Relaxed point defects in Sr3PtBi2 (Pnma)

Each is one defect in a periodic cell, named by the atoms that it adds and removes. Nearby atoms may have rearranged, and its site needn't be the most stable one. Unless it was free, the lattice is the bulk crystal's, which may come from another functional.

One Sr vacancy (Bi16Pt8Sr23), relaxed in r2SCAN+rVV10:
47
Lattice="0 9.5661 0 0 0 12.5935 13.0614 0 25.1869" pbc="T T T"
Sr 0.742 5.979 1.58
Bi 0.163 3.5 3.758
Bi 0.163 8.458 3.758
Pt 1.558 5.979 4.594
Pt 1.625 1.196 4.703
Sr 1.463 3.599 6.883
Sr 1.463 8.359 6.883
Sr 3.019 1.196 10.05
Sr 3.011 5.979 10.066
Pt 4.909 3.597 10.918
Pt 4.909 8.361 10.918
Bi 2.624 3.56 12.547
Bi 2.624 8.397 12.547
Sr 5.046 1.196 13.183
Sr 5.049 5.979 13.202
Bi 6.679 3.591 15.072
Bi 6.679 8.366 15.072
Sr 3.466 3.529 16.275
Sr 3.466 8.428 16.275
Sr 7.27 1.196 17.345
Sr 7.286 5.979 17.331
Bi 3.936 5.979 18.766
Bi 3.937 1.196 18.86
Bi 9.146 3.584 18.965
Bi 9.146 8.374 18.965
Sr 5.799 3.598 20.437
Sr 5.799 8.36 20.437
Sr 9.561 1.196 21.482
Sr 9.571 5.979 21.459
Bi 6.391 1.196 22.696
Bi 6.398 5.979 22.707
Sr 7.99 3.611 24.571
Sr 7.99 8.347 24.571
Bi 10.332 1.196 25.132
Bi 10.486 5.979 25.239
Pt 8.098 1.196 26.84
Pt 8.171 5.979 26.871
Sr 10.087 3.527 27.672
Sr 10.087 8.431 27.672
Sr 11.608 1.196 30.9
Sr 11.607 5.979 30.867
Pt 11.472 3.598 33.199
Pt 11.472 8.359 33.199
Bi 12.929 1.196 33.972
Bi 12.916 5.979 34.018
Sr 12.408 3.498 36.355
Sr 12.408 8.46 36.355

One Pt vacancy (Bi16Pt7Sr24), relaxed in r2SCAN+rVV10:
47
Lattice="0 9.5661 0 0 0 12.5935 13.0614 0 25.1869" pbc="T T T"
Sr 0.648 1.196 1.566
Sr 0.673 5.979 1.6
Bi 0.116 3.59 3.851
Bi 0.116 8.367 3.851
Pt 1.664 5.979 4.665
Sr 1.503 3.608 6.901
Sr 1.503 8.35 6.901
Sr 3.032 1.196 10.096
Sr 3.012 5.979 10.091
Pt 4.917 3.592 10.929
Pt 4.917 8.366 10.929
Bi 2.579 3.579 12.592
Bi 2.579 8.378 12.592
Sr 5.042 1.196 13.22
Sr 5.036 5.979 13.187
Bi 6.666 3.601 15.055
Bi 6.666 8.357 15.055
Sr 3.515 3.628 16.37
Sr 3.515 8.33 16.37
Sr 7.245 1.196 17.33
Sr 7.259 5.979 17.341
Bi 3.979 1.196 18.752
Bi 9.113 3.586 18.944
Bi 3.971 5.979 18.898
Bi 9.113 8.372 18.944
Sr 5.805 3.527 20.462
Sr 5.805 8.431 20.462
Sr 9.563 1.196 21.427
Sr 9.55 5.979 21.405
Bi 6.387 5.979 22.712
Bi 6.418 1.196 22.788
Sr 8.022 3.595 24.59
Sr 8.022 8.362 24.59
Bi 10.474 1.196 25.216
Bi 10.464 5.979 25.18
Pt 8.13 1.196 26.872
Pt 8.136 5.979 26.862
Sr 10.054 3.601 27.696
Sr 10.054 8.357 27.696
Sr 11.527 1.196 30.877
Sr 11.566 5.979 30.852
Pt 11.47 3.577 33.156
Pt 11.47 8.381 33.156
Bi 12.964 1.196 33.903
Bi 12.938 5.979 33.923
Sr 12.337 3.588 36.2
Sr 12.337 8.37 36.2

One Bi vacancy (Bi15Pt8Sr24, net moment 0.5 μB), relaxed in r2SCAN+rVV10:
47
Lattice="0 9.5661 0 0 0 12.5935 13.0614 0 25.1869" pbc="T T T"
Sr 0.74 1.124 1.558
Sr 0.744 6.016 1.555
Bi 0.146 3.572 3.827
Bi 0.128 8.35 3.884
Pt 1.598 1.18 4.638
Pt 1.639 5.958 4.646
Sr 1.483 3.573 6.897
Sr 1.482 8.346 6.933
Sr 3.072 1.225 10.014
Sr 3.027 5.876 10.026
Pt 4.929 3.462 10.921
Bi 2.576 8.351 12.392
Bi 2.537 3.558 12.563
Sr 5.071 1.202 13.077
Sr 5.028 5.916 13.177
Bi 6.647 3.559 15.01
Bi 6.617 8.349 14.962
Sr 3.525 3.565 16.403
Sr 3.522 8.352 16.415
Sr 7.243 1.165 17.283
Sr 7.223 5.965 17.318
Bi 3.964 1.164 18.918
Bi 9.089 3.557 18.925
Bi 3.978 5.974 18.938
Bi 9.118 8.351 18.882
Sr 5.902 3.469 20.567
Sr 5.972 8.507 20.631
Sr 9.43 1.153 21.434
Sr 9.526 5.975 21.412
Bi 6.416 5.961 22.73
Pt 6.444 1.277 22.753
Sr 7.977 3.506 24.488
Sr 7.987 8.45 24.471
Bi 10.458 1.178 25.211
Bi 10.426 5.973 25.183
Pt 8.109 1.173 26.806
Pt 8.098 5.959 26.821
Sr 10.033 3.592 27.654
Sr 10.014 8.329 27.676
Sr 11.549 1.191 30.894
Sr 11.559 5.943 30.884
Pt 11.423 3.561 33.166
Pt 11.448 8.364 33.154
Bi 12.9 1.195 33.948
Bi 12.91 5.945 33.931
Sr 12.317 3.575 36.223
Sr 12.341 8.347 36.201
